Relaxed structures: amorphous SiO2/HfO2 with an oxide layer of 75% Mo and 25% Ac

Each slab has the added oxide between SiO2 below and HfO2 above. Learned potentials melted, quenched and relaxed it. DFT then relaxed only its middle, for up to 12 steps.

A slab (Ac2Hf24Mo6O117Si24), relaxed in r2SCAN:
173
Lattice="10.5 0 0 0 10.5 0 0 0 31" pbc="T T F"
O 3.533 9.895 5.436
O 1.272 0.677 5.525
O 3.287 2.171 5.492
O 3.229 7.18 5.786
O 9.991 2.781 5.879
Si 2.821 0.724 6.04
O 2.45 4.68 6.003
O 9.232 0.253 6.229
O 5.011 3.895 6.18
Si 0.002 1.269 6.286
O 7.404 2.807 6.336
Si 3.462 3.5 6.399
Si 3.416 8.642 6.467
Si 2.376 6.126 6.697
Si 8.826 3.444 6.807
O 8.62 5.064 6.906
O 0.836 6.633 6.859
Si 6.089 3.212 7.183
O 1.993 8.897 7.263
O 4.726 8.61 7.4
O 7.237 9.408 7.354
Si 8.752 9.887 7.528
O 3.221 0.674 7.646
O 6.768 6.92 7.6
O 9.786 8.64 7.7
O 0.48 1.343 7.846
Si 0.744 7.982 7.789
O 5.498 1.942 8.006
O 3.233 3.182 7.998
Si 7.53 5.58 8.022
Si 6.188 8.374 8.018
O 6.457 4.384 8.235
O 3.021 6.167 8.212
O 9.069 2.975 8.349
Si 3.953 1.817 8.547
O 8.807 0.345 8.847
Si 9.789 1.639 8.906
O 1.073 7.522 9.316
O 8.329 5.893 9.364
O 6.182 8.562 9.592
Si 2.513 6.827 9.651
O 3.854 1.559 10.122
O 3.487 8.021 10.211
O 10.381 1.782 10.393
O 2.39 5.76 10.881
Si 8.295 6.091 10.933
Si 6.761 8.664 11.08
O 7.534 10.053 11.274
O 7.913 7.589 11.356
O 9.762 5.715 11.453
O 7.167 5.162 11.648
Si 4.117 1.157 11.67
O 8.156 2.105 11.735
Si 3.828 8.553 11.72
Si 9.79 2.007 11.881
O 3.482 10.16 11.911
O 5.684 1.117 12.025
O 5.439 8.46 12.01
Si 7.247 0.835 12.187
O 0.001 3.333 12.443
Si 2.506 5.957 12.513
O 3.673 2.373 12.657
O 3.027 7.514 12.703
Si 10.166 4.875 12.768
O 10.016 0.782 12.903
O 3.64 4.962 13.134
Si 7.161 4.867 13.238
O 1.074 5.566 13.226
O 6.025 3.696 13.417
Si 4.355 3.57 13.583
O 7.513 0.458 13.741
O 8.762 4.799 13.668
O 6.586 6.128 14.122
O 9.577 8.926 14.154
Mo 9.347 0.031 14.553
O 4.197 3.16 15.123
O 8.693 2.387 15.213
O 1.625 7.513 15.173
O 5.887 8.764 15.446
O 0.331 0.574 15.455
Ac 5.692 0.877 15.548
O 3.407 0.256 15.723
Mo 6.416 7.135 15.692
O 8.27 10.307 16.14
O 0.739 3.39 16.41
O 7.904 7.137 16.585
Mo 9.542 2.923 16.654
Hf 1.859 10.438 16.727
O 10.365 6.064 16.78
O 5.216 6.362 16.754
Mo 1.117 7.3 16.767
O 0.083 8.918 16.842
Ac 3.123 3.627 17.294
O 2.546 6.105 17.347
O 8.712 4.303 17.359
O 2.536 8.685 17.576
O 5.749 1.701 17.746
O 9.369 1.566 17.839
O 2.029 1.515 17.896
Hf 9.136 9.93 17.954
Hf 3.98 7.335 18.23
Hf 9.229 6.066 18.559
O 5.575 8.634 18.785
O 7.158 5.613 18.906
O 0.267 7.327 18.958
O 8.288 8.171 18.998
O 0.299 10.299 19.03
Hf 6.463 1.707 19.526
O 7.848 0.088 19.575
O 4.708 5.952 19.586
O 2.383 3.331 19.722
O 7.584 3.348 19.84
O 2.789 7.404 19.815
Hf 1.491 1.516 19.879
O 5.154 3.421 20.007
O 9.742 4.845 20.02
O 2.571 10.318 19.981
Hf 1.186 8.695 20.126
Mo 6.818 8.53 20.151
Mo 6.325 4.909 20.31
O 5.243 0.852 20.749
O 6.767 6.953 20.788
O 10.248 1.836 20.926
Hf 8.997 3.494 21.3
O 4.99 8.618 21.291
Hf 9.015 0.147 21.44
Hf 3.525 3.662 21.371
Hf 3.84 6.871 21.441
O 10.32 9.192 21.43
Hf 3.846 10.256 21.502
O 7.501 9.227 21.743
O 2.613 1.758 21.772
O 7.523 4.888 21.775
O 5.036 5.171 21.811
O 2.463 5.277 21.846
O 7.793 1.789 21.881
O 2.458 8.63 21.92
O 3.606 0.011 23.515
O 8.858 0.001 23.53
O 3.607 3.508 23.516
O 8.86 3.502 23.532
O 3.608 7.01 23.512
O 8.859 7.005 23.533
O 1.079 0.005 23.711
O 6.332 0.014 23.722
O 1.082 3.508 23.714
O 6.333 3.511 23.721
O 1.079 7.008 23.709
O 6.335 7.012 23.721
Hf 2.199 1.757 23.997
Hf 7.45 1.761 24.016
Hf 2.198 5.26 23.996
Hf 7.45 5.261 24.017
Hf 2.198 8.758 23.994
Hf 7.45 8.763 24.015
Hf 4.858 0.013 25.104
Hf 10.117 0.003 25.11
Hf 4.86 3.512 25.104
Hf 10.119 3.504 25.111
Hf 4.86 7.012 25.101
Hf 10.118 7.005 25.111
O 0.769 1.754 25.529
O 3.568 1.764 25.472
O 6.01 1.764 25.539
O 8.827 1.754 25.485
O 0.765 5.259 25.529
O 3.567 5.265 25.471
O 6.007 5.262 25.534
O 8.822 5.253 25.49
O 0.766 8.752 25.529
O 3.567 8.762 25.468
O 6.007 8.764 25.535
O 8.823 8.761 25.488

A slab (Ac2Hf24Mo6O117Si24), relaxed in r2SCAN:
173
Lattice="10.5 0 0 0 10.5 0 0 0 30" pbc="T T F"
O 6.418 1.572 5.017
O 6.151 4.342 5.043
O 4.098 6.416 5.018
O 1.29 6.825 5.062
O 8.534 3.008 5.19
O 9.166 7.465 5.162
O 7.341 9.453 5.324
O 0.769 2.7 5.589
Si 6.956 3.012 5.586
Si 5.498 5.743 5.65
O 6.619 6.899 5.594
O 4.811 10.078 5.582
O 10.021 4.987 5.652
Si 6.309 0.128 5.776
Si 10.364 6.546 5.792
Si 2.75 7.057 5.757
Si 7.791 7.989 5.877
O 2.642 0.963 6.047
Si 9.867 3.431 5.997
O 2.774 8.665 5.988
Si 3.431 10.082 6.411
Si 2.055 2.389 6.545
O 3.116 3.634 6.565
O 6.863 2.955 7.219
O 5.06 5.32 7.157
O 2.64 6.227 7.151
O 6.517 0.387 7.361
O 10.346 6.828 7.403
Si 3.524 4.917 7.51
O 8.091 8.083 7.484
O 9.66 3.035 7.572
O 3.594 10.123 8.017
O 1.585 2.335 8.103
Si 6.589 1.735 8.246
Si 9.029 7.041 8.323
O 8.13 5.674 8.497
Si 0.209 2.862 8.793
O 5.171 1.974 8.983
O 3.406 4.581 9.063
O 7.681 1.481 9.415
O 0.197 4.287 9.605
Si 3.438 9.7 9.587
O 5.991 4.369 9.799
Si 7.247 5.385 9.822
O 9.484 7.609 9.761
O 4.268 8.306 9.818
O 10.35 1.723 9.868
O 6.525 6.826 10.107
O 1.928 9.544 10.158
Si 4.438 4.505 10.298
O 3.998 0.38 10.576
Si 4.815 1.763 10.553
Si 5.103 7.287 10.756
O 7.282 9.728 10.83
Si 7.486 0.836 10.896
O 8.322 4.755 10.869
Si 9.95 4.602 11.036
O 4.089 3.12 11.08
O 4.299 5.913 11.107
Si 9.762 7.503 11.362
O 6.125 1.514 11.489
Si 10.23 1.746 11.486
O 10.421 6.033 11.642
Si 1.48 9.72 11.744
O 8.755 1.147 11.844
O 0.199 8.699 11.898
O 10.311 3.305 11.952
O 0.834 0.72 12.063
O 8.334 7.679 12.134
O 5.59 8.085 12.089
Si 7.111 8.748 12.139
O 2.649 9.458 12.782
O 7.041 9.602 13.474
Ac 4.555 9.849 14.168
O 9.606 2.124 14.486
O 4.458 1.759 14.806
O 10.042 7.528 14.758
Ac 9.163 10.019 14.761
O 6.988 1.101 15.371
O 1.49 5.528 15.352
O 5.134 7.748 15.518
O 9.413 4.622 15.558
Mo 5.814 2.285 15.849
O 6.527 3.949 15.796
Mo 10.312 6.167 15.82
Mo 10.014 2.463 16.153
O 3.218 9.248 16.441
O 10.452 0.839 16.537
O 8.068 9.26 16.53
O 1.049 3.375 16.621
O 3.657 3.902 16.668
O 8.554 6.496 16.793
Mo 2.283 4.797 17.024
Mo 4.253 7.992 17.016
O 3.204 6.464 17.077
O 8.582 2.752 17.193
Hf 7.771 4.685 17.329
O 5.44 2.021 17.538
O 0.497 6.383 17.5
O 6.255 6.201 17.713
O 0.461 9.189 17.694
Hf 7.554 7.925 17.755
O 5.613 9.056 17.77
O 1.855 4.698 18.817
O 9.219 4.775 19.025
O 6.821 4.057 19.076
O 9.323 0.276 19.229
O 4.069 7.601 19.215
O 9.148 7.833 19.201
Mo 0.053 9.467 19.302
O 6.71 0.637 19.455
O 4.174 0.729 19.505
O 4.366 4.17 19.475
Hf 5.535 2.378 19.634
Hf 5.586 5.833 19.643
Hf 0.246 6.033 19.61
O 6.595 7.8 19.652
Hf 5.471 9.581 19.851
O 1.117 7.862 19.977
O 1.446 10.337 20.046
O 1.787 2.551 20.722
Hf 8.263 4.112 20.803
Hf 8.182 0.745 20.915
Hf 2.893 4.134 20.861
Hf 2.904 7.54 20.901
Hf 2.836 0.924 20.954
O 7.026 5.798 21.037
Hf 8.086 7.756 21.027
O 6.961 2.512 21.065
O 1.726 5.776 21.052
O 4.268 6.026 21.333
O 9.542 6 21.321
O 3.984 9.359 21.33
O 6.914 9.518 21.334
O 9.418 2.446 21.352
O 4.287 2.463 21.395
O 9.496 9.372 21.36
O 3.083 0.692 23.024
O 8.333 0.692 23.027
O 3.083 4.194 23.024
O 8.333 4.193 23.026
O 3.084 7.692 23.023
O 8.333 7.69 23.026
O 0.36 0.689 23.226
O 5.612 0.691 23.222
O 0.361 4.189 23.224
O 5.612 4.19 23.221
O 0.361 7.689 23.223
O 5.611 7.691 23.22
Hf 4.5 2.442 23.507
Hf 9.749 2.438 23.512
Hf 4.499 5.941 23.506
Hf 9.748 5.938 23.511
Hf 4.5 9.442 23.508
Hf 9.75 9.437 23.511
Hf 1.836 0.688 24.611
Hf 7.085 0.69 24.611
Hf 1.836 4.188 24.611
Hf 7.086 4.19 24.611
Hf 1.837 7.687 24.61
Hf 7.085 7.69 24.61
O 0.691 2.439 25.039
O 3.131 2.44 24.979
O 5.94 2.442 25.035
O 8.381 2.442 24.985
O 0.692 5.938 25.036
O 3.133 5.941 24.982
O 5.941 5.941 25.033
O 8.382 5.941 24.986
O 0.691 9.437 25.036
O 3.133 9.44 24.98
O 5.94 9.441 25.033
O 8.382 9.439 24.984

A slab (Ac2Hf24Mo6O117Si24), relaxed in r2SCAN:
173
Lattice="10.5 0 0 0 10.5 0 0 0 31" pbc="T T F"
O 2.559 4.74 5.404
O 4.433 6.752 5.418
O 5.259 4.156 5.474
O 10.474 4.151 5.741
Si 4.066 5.213 5.852
O 2.59 8.597 5.851
O 5.133 9.379 5.914
O 5.955 1.586 5.959
O 10.284 9.016 6.129
O 7.864 3.404 6.152
Si 6.244 3.152 6.338
Si 4.122 8.143 6.257
Si 1.242 4.993 6.356
O 0.971 6.608 6.387
O 7.634 10.082 6.415
Si 6.064 0.06 6.572
Si 1.165 8.214 6.559
Si 9.262 3.897 6.816
Si 8.955 9.348 7.055
O 3.843 5.244 7.451
O 9.126 5.378 7.458
O 8.441 7.936 7.628
O 5.896 3.523 7.884
O 1.379 4.453 7.908
O 4.256 7.725 7.855
O 9.848 2.943 8.031
O 5.434 0.229 8.072
O 1.408 8.662 8.092
O 6.817 6.023 8.232
Si 8.358 6.497 8.308
O 9.446 10.3 8.269
Si 3.867 6.323 8.645
Si 6.134 4.733 8.946
Si 0.545 3.571 9.005
O 2.632 6.723 9.534
Si 1.615 7.977 9.538
Si 5.733 0.289 9.65
O 4.857 5.47 9.646
Si 8.923 0.09 9.768
O 7.325 0.165 9.802
O 1.585 2.7 9.879
O 8.541 6.438 9.907
O 0.288 7.246 9.98
O 7.063 4.088 10.122
O 10.336 4.559 10.082
O 5.194 1.716 10.212
O 9.463 1.507 10.351
Si 9.941 6.047 10.631
O 2.025 9.103 10.614
O 5.091 9.664 10.657
O 9.376 9.487 10.88
Si 1.866 2.996 11.482
Si 4.78 2.046 11.748
Si 7.062 3.882 11.696
Si 9.526 1.948 11.906
O 3.19 2.123 11.897
O 2.097 4.464 11.995
O 0.519 2.403 12.232
O 8.324 3.001 12.218
O 5.63 3.345 12.215
O 9.935 6.083 12.209
Si 2.099 8.891 12.233
Si 4.928 9.814 12.283
Si 9.61 9.639 12.48
O 7.261 5.281 12.555
O 5.38 0.839 12.68
O 2.343 7.413 12.706
O 3.388 9.748 12.735
O 9.175 0.681 12.892
O 0.665 9.433 12.854
O 5.924 8.8 13.059
O 8.595 8.689 13.313
Ac 1.189 5.744 13.69
Si 7.166 8.675 14.087
Mo 7.618 5.427 14.333
O 0.881 3.249 14.713
O 9.258 5.212 14.743
O 7.053 7.137 14.751
O 6.86 4.082 15.102
O 7.139 9.739 15.279
O 10.325 7.743 15.695
Ac 7.466 1.407 15.983
O 4.377 7.124 16.017
O 3.4 9.937 16.136
O 4.999 1.71 16.228
Mo 0.683 3.131 16.402
O 9.484 2.783 16.596
O 1.815 1.706 16.728
O 9.682 10.279 16.699
O 1.519 4.785 16.759
Mo 3.557 0.932 16.884
Mo 9.829 8.602 17.076
O 6.573 5.838 17.239
Mo 5.073 6.917 17.52
O 9.212 5.622 17.562
O 8.23 8.095 17.869
O 5.528 8.529 18.145
O 3.568 3.246 18.372
O 3.803 6.129 18.465
O 0.523 8.324 18.453
O 3.846 0.581 18.592
O 7.351 0.772 18.627
Hf 2.266 4.714 18.615
Mo 7.867 5.46 18.585
O 0.65 3.404 18.741
O 7.723 3.716 18.842
Hf 7.168 9.37 19.112
O 6.406 6.074 19.806
Hf 3.857 2.201 20.028
O 1.529 6.213 20.004
O 9.079 6.19 20.071
O 2.011 1.171 20.281
Hf 7.166 2.226 20.331
Hf 0.026 7.702 20.295
O 8.948 9.176 20.268
O 5.528 1.023 20.359
O 9.227 1.615 20.419
Hf 0.54 2.542 20.493
O 5.374 3.498 20.649
O 2.505 3.76 20.679
O 6.459 8.985 20.893
Hf 5.8 5.284 21.541
O 0.568 9.206 21.541
O 7.65 3.856 21.578
Hf 9.265 0.056 21.73
O 3.691 9.185 21.695
O 0.207 4.046 21.769
Hf 1.981 5.354 21.771
Hf 9.015 5.222 21.886
Hf 5.364 10.225 21.866
Hf 2.182 10.396 21.854
O 3.908 5.977 22.101
O 7.407 0.968 22.161
O 0.266 6.586 22.24
O 0.391 1.192 22.318
O 3.784 1.266 22.282
O 7.369 6.377 22.354
O 2.103 5.246 23.925
O 5.604 5.247 23.926
O 9.106 5.246 23.924
O 2.105 10.495 23.927
O 5.603 10.496 23.927
O 9.106 10.496 23.927
O 2.104 2.521 24.119
O 5.604 2.522 24.121
O 9.102 2.522 24.119
O 2.103 7.773 24.117
O 5.604 7.773 24.12
O 9.104 7.772 24.119
Hf 0.352 1.407 24.409
Hf 3.854 1.406 24.41
Hf 7.353 1.407 24.41
Hf 0.353 6.657 24.408
Hf 3.853 6.658 24.408
Hf 7.353 6.658 24.408
Hf 2.104 3.992 25.508
Hf 5.604 3.993 25.509
Hf 9.104 3.993 25.509
Hf 2.104 9.242 25.509
Hf 5.605 9.243 25.511
Hf 9.105 9.242 25.511
O 0.355 0.037 25.884
O 3.854 0.036 25.885
O 7.354 0.035 25.884
O 0.353 2.846 25.932
O 3.854 2.846 25.935
O 7.353 2.845 25.937
O 0.353 5.287 25.882
O 3.853 5.287 25.882
O 7.356 5.286 25.882
O 0.354 8.095 25.933
O 3.853 8.095 25.934
O 7.354 8.094 25.936

A slab (Ac2Hf24Mo6O117Si24), relaxed in r2SCAN:
173
Lattice="10.5 0 0 0 10.5 0 0 0 31" pbc="T T F"
O 8.712 0.802 5.446
O 3.571 0.845 5.613
O 0.924 1.578 5.56
O 3.072 6.178 5.601
O 9.361 3.34 5.688
O 2.744 3.464 5.701
O 6.132 10.405 5.844
O 8.337 8.736 5.887
Si 9.87 1.815 6.025
O 0.664 5.128 6.009
Si 2.43 1.911 6.13
O 8.807 6.131 6.097
O 4.128 8.732 6.071
Si 2.249 4.91 6.25
Si 7.721 10.218 6.189
Si 9.651 4.77 6.431
Si 4.583 10.281 6.371
Si 3.612 7.319 6.658
Si 8.448 7.494 6.927
O 4.711 6.505 7.536
O 9.931 1.533 7.629
O 7.008 7.413 7.621
O 2.352 7.602 7.667
O 2.51 1.845 7.757
O 7.852 10.403 7.802
O 2.392 4.998 7.875
O 4.439 0.126 7.973
O 9.295 4.494 8.004
O 9.434 7.773 8.205
O 7.606 2.42 8.298
O 6.715 4.896 8.386
Si 6.062 6.389 8.396
Si 8.604 1.15 8.483
Si 2.115 6.365 8.706
Si 3.667 1.329 8.775
Si 7.96 3.932 8.756
O 4.771 2.489 9.151
O 0.661 6.422 9.423
Si 9.869 7.34 9.667
O 9.022 0.943 10.015
O 3.049 6.515 10.017
O 5.786 6.666 9.962
O 3.005 0.705 10.109
O 8.246 3.892 10.34
O 8.752 6.503 10.492
O 2.547 3.082 10.567
O 10.071 8.669 10.583
Si 5.383 2.597 10.695
O 6.657 1.577 10.862
O 5.626 4.175 11.029
O 0.152 3.605 11.229
Si 5.619 5.776 11.314
Si 8.11 1.097 11.354
Si 2.904 1.633 11.489
Si 2.854 6.558 11.621
Si 9.134 3.678 11.669
Si 1.661 3.783 11.706
O 4.455 1.984 11.886
O 1.892 5.338 12.118
Si 8.393 6.349 12.08
Si 9.494 9.042 12.056
O 8.297 10.143 12.067
O 4.33 6.238 12.173
O 2.31 7.988 12.174
O 8.687 2.265 12.33
O 6.818 6.229 12.289
O 2.567 0.263 12.482
O 8.997 4.96 12.651
O 2.075 2.616 12.8
O 8.981 7.678 12.811
O 0.266 9.53 12.915
Si 1.905 9.36 12.952
O 2.172 9.341 14.538
O 0.149 1.531 14.83
Ac 2.613 1.396 14.94
O 1.617 3.665 15.518
O 10.222 5.748 15.459
O 8.885 10.037 15.57
Ac 0.337 8.358 15.853
O 4.381 10.333 15.962
Mo 9.573 1.033 16.105
O 8.26 2.308 16.078
Mo 0.94 4.983 16.411
O 2.132 6.404 16.41
O 4.37 2.938 16.581
O 0.609 0.068 17.029
O 8.724 7.668 17.013
O 7.859 5.038 17.627
Mo 4.741 9.933 17.606
O 2.115 2.052 17.734
O 6.422 9.821 17.752
O 9.565 1.651 18.029
Hf 8.054 3.021 18.008
O 0.156 4.573 17.984
O 3.95 8.296 18.015
Mo 3.548 3.019 18.083
O 2.785 4.659 18.144
O 1.05 7.927 18.219
Mo 8.122 6.678 18.28
Hf 2.655 6.792 18.377
O 4.268 0.982 18.466
O 6.572 2.091 18.706
O 6.54 7.344 18.688
O 5.368 4.475 18.787
Hf 0.687 0.817 19.016
O 9.324 6.728 19.611
O 8.909 3.454 19.817
O 1.901 9.894 19.822
O 9.808 9.974 19.852
O 3.944 2.859 20.046
O 4.009 6.384 20.041
O 1.069 2.61 20.095
O 1.389 6.269 20.066
O 4.771 9.82 20.209
Hf 5.541 1.295 20.26
Hf 0.22 4.458 20.292
Hf 0.449 8.262 20.253
Mo 5.432 4.709 20.518
Hf 5.612 7.991 20.473
O 6.54 5.984 20.894
O 7.284 0.951 21.142
O 6.371 3.285 21.15
O 7.173 8.701 21.209
Hf 3.068 9.884 21.588
Hf 8.646 9.924 21.602
Hf 2.638 2.634 21.708
Hf 8.373 2.743 21.663
O 1.754 4.496 21.744
Hf 2.786 6.294 21.709
O 1.93 8.151 21.677
O 1.845 0.902 21.964
O 4.369 1.202 22.009
O 9.652 4.358 22.002
O 4.27 4.693 22.032
O 9.858 8.341 21.976
O 9.596 1.23 22.116
O 4.395 8.005 22.096
O 3.202 2.857 23.732
O 8.457 2.875 23.731
O 3.208 6.346 23.738
O 8.46 6.375 23.73
O 3.201 9.869 23.741
O 8.454 9.864 23.739
O 0.479 2.868 23.933
O 5.731 2.866 23.919
O 0.487 6.369 23.93
O 5.733 6.362 23.921
O 0.48 9.866 23.946
O 5.726 9.867 23.935
Hf 4.61 1.118 24.221
Hf 9.868 1.118 24.224
Hf 4.611 4.612 24.216
Hf 9.867 4.621 24.217
Hf 4.619 8.112 24.219
Hf 9.867 8.116 24.229
Hf 1.951 2.864 25.32
Hf 7.196 2.87 25.312
Hf 1.95 6.36 25.323
Hf 7.201 6.366 25.312
Hf 1.952 9.864 25.329
Hf 7.198 9.868 25.32
O 3.241 1.117 25.698
O 6.048 1.123 25.745
O 8.487 1.124 25.686
O 0.798 4.618 25.75
O 3.241 4.604 25.692
O 6.046 4.617 25.741
O 8.488 4.625 25.683
O 3.243 8.108 25.686
O 6.052 8.114 25.743
O 8.491 8.117 25.695
O 0.8 1.119 25.754
O 0.802 8.11 25.759

A slab (Ac2Hf24Mo6O117Si24), relaxed in r2SCAN:
173
Lattice="10.5 0 0 0 10.5 0 0 0 31" pbc="T T F"
O 4.519 5.859 5.477
O 6.736 7.377 5.616
O 4.384 8.617 5.579
O 4.951 3.143 5.812
O 5.227 0.574 6.014
O 8.844 5.83 5.955
Si 5.155 7.275 6
O 8.979 3.137 6.153
O 2.621 10.382 6.266
O 0.638 4.596 6.411
Si 4.517 4.554 6.468
Si 4.161 9.939 6.486
Si 8.043 7.101 6.551
O 9.036 8.365 6.613
O 8.569 0.456 6.66
O 1.422 2.11 6.721
Si 9.541 4.578 6.67
Si 5.426 1.963 6.829
Si 8.461 1.982 7.175
O 3.075 4.313 7.162
Si 1.598 0.597 7.302
Si 1.624 3.633 7.275
O 6.899 2.22 7.394
Si 9.264 9.726 7.45
O 0.322 10.137 7.494
O 5.689 4.797 7.575
O 5.017 7.252 7.627
O 7.51 6.721 8.049
O 4.37 9.854 8.125
O 4.508 1.939 8.183
O 9.303 4.631 8.304
Si 6.006 6.187 8.348
O 9.339 2.092 8.557
O 2.257 0.732 8.78
O 1.1 3.578 8.828
O 8.564 9.489 8.917
Si 3.866 0.668 8.966
Si 10.008 3.449 9.189
O 5.874 6.297 9.958
O 10.354 8.147 10.228
Si 8.923 8.917 10.351
O 4.274 0.534 10.513
O 2.68 7.32 10.581
O 9.76 3.3 10.771
O 7.771 7.928 10.846
O 0.733 5.534 11.046
Si 6.246 7.455 11.044
O 5.167 8.647 10.95
Mo 1.116 7.161 11.184
O 9.053 10.167 11.348
Si 4.417 9.876 11.659
O 7.554 3.805 11.996
O 4.903 4.8 12.122
Si 9.06 3.228 12.216
O 2.923 9.588 12.289
O 0.798 0.574 12.442
O 6.224 6.948 12.584
Si 9.734 0.244 12.675
Si 6.099 3.816 12.67
O 5.645 2.329 12.798
O 9.053 1.726 12.902
O 5.257 10.38 12.949
O 0.824 7.714 12.957
Si 2.182 0.235 13.201
O 9.809 4.269 13.214
O 3.223 1.462 13.326
Si 5.24 5.907 13.301
Si 4.815 1.268 13.699
O 9.598 9.513 13.805
O 6.164 4.731 14.116
O 4.122 6.694 14.14
Si 10.365 8.088 14.216
Si 9.893 5.015 14.627
O 9.498 6.667 14.55
O 1.744 10.351 14.712
O 5.137 1.54 15.223
O 6.604 9.544 15.213
O 3.542 4.442 15.299
O 0.866 5.126 15.302
O 0.741 8.273 15.563
O 9.029 4.21 15.746
O 1.696 2.574 15.757
Mo 3.875 6.82 16.043
Mo 2.193 4.056 16.371
O 3.918 8.47 16.382
O 7.977 1.356 16.454
Ac 5.66 3.447 16.453
O 8.901 8.852 16.532
Mo 7.598 10.025 16.476
Mo 1.223 10.187 16.523
O 5.298 6.107 16.73
O 0.028 0.961 16.865
O 2.408 6.235 16.954
O 2.63 0.257 17.215
Hf 9.295 2.801 17.254
Ac 10.365 6.766 17.29
O 3.454 3.731 17.776
O 0.45 4.015 17.779
O 7.619 3.674 17.915
O 0.743 9.007 17.962
O 6.794 9.677 18.057
O 4.872 0.101 19.513
O 9.371 2.524 19.45
O 5.571 2.723 19.62
O 9.153 5.139 19.641
O 5.626 5.229 19.576
O 2.094 5.264 19.625
O 9.188 7.831 19.559
O 2.533 8.017 19.709
O 9.199 10.35 19.655
O 2.107 2.715 19.807
Hf 0.446 4.008 19.937
Hf 3.812 4.006 19.852
Hf 7.293 4.04 19.88
O 5.478 8.196 19.887
Hf 7.528 9.153 19.865
O 2.246 10.385 19.874
Hf 0.428 9.305 19.968
Mo 3.861 9.33 20.264
O 7.23 0.217 21.106
Hf 9.124 1.347 21.106
Hf 5.561 1.403 21.138
Hf 9.143 6.526 21.176
Hf 2.166 6.583 21.172
Hf 5.631 6.576 21.163
Hf 2.085 1.389 21.262
O 0.357 0.255 21.439
O 0.406 5.472 21.446
O 3.892 5.465 21.39
O 7.366 5.476 21.404
O 7.407 2.712 21.533
O 0.444 7.997 21.548
O 0.316 2.74 21.648
O 3.892 2.7 21.613
O 7.449 7.974 21.58
O 3.903 0.06 21.721
O 3.89 8.011 21.721
O 2.144 1.59 23.319
O 5.637 1.588 23.32
O 9.131 1.588 23.321
O 2.141 6.846 23.294
O 5.634 6.841 23.299
O 9.133 6.843 23.295
O 2.141 4.117 23.504
O 5.636 4.114 23.515
O 9.137 4.114 23.51
O 2.143 9.373 23.492
O 5.646 9.371 23.495
O 9.141 9.371 23.493
Hf 0.389 3.002 23.802
Hf 3.888 2.999 23.806
Hf 7.386 3 23.808
Hf 0.392 8.256 23.773
Hf 3.893 8.254 23.774
Hf 7.391 8.253 23.777
Hf 2.144 0.332 24.897
Hf 5.644 0.332 24.899
Hf 9.141 0.332 24.898
Hf 2.14 5.594 24.883
Hf 5.637 5.594 24.89
Hf 9.138 5.594 24.885
O 0.388 6.886 25.244
O 0.391 1.627 25.272
O 3.89 1.626 25.281
O 7.386 1.628 25.282
O 0.391 4.447 25.319
O 3.885 4.444 25.327
O 7.389 4.447 25.325
O 3.886 6.886 25.252
O 7.386 6.887 25.253
O 0.393 9.684 25.311
O 3.894 9.682 25.311
O 7.395 9.683 25.316
